Relaxed crystal structures

Zr4NiPd (I422), relaxed in r2SCAN:
{"group": "I422", "cell": {"a": 6.603, "c": 5.3}, "sites": [["Zr", "8j", 0.3393, 0.8393, 0.25], ["Ni", "2a", 0, 0, 0], ["Pd", "2b", 0, 0, 0.5]]}

Zr4NiAg (I422), relaxed in r2SCAN:
{"group": "I422", "cell": {"a": 6.719, "c": 5.255}, "sites": [["Zr", "8j", 0.3427, 0.8427, 0.25], ["Ni", "2a", 0, 0, 0], ["Ag", "2b", 0, 0, 0.5]]}

Zr4NiPt (I422), relaxed in r2SCAN:
{"group": "I422", "cell": {"a": 6.605, "c": 5.323}, "sites": [["Zr", "8j", 0.3386, 0.8386, 0.25], ["Ni", "2a", 0, 0, 0], ["Pt", "2b", 0, 0, 0.5]]}

Zr2Cu (I4/mcm), no spin, relaxed in r2SCAN:
{"group": "I4/mcm", "cell": {"a": 6.755, "c": 4.997}, "sites": [["Zr", "8h", 0.1578, 0.6578, 0], ["Cu", "4a", 0, 0, 0.25]]}

Zr4NiGa (I422), relaxed in r2SCAN:
{"group": "I422", "cell": {"a": 6.727, "c": 5.116}, "sites": [["Zr", "8j", 0.3423, 0.8423, 0.25], ["Ni", "2a", 0, 0, 0], ["Ga", "2b", 0, 0, 0.5]]}
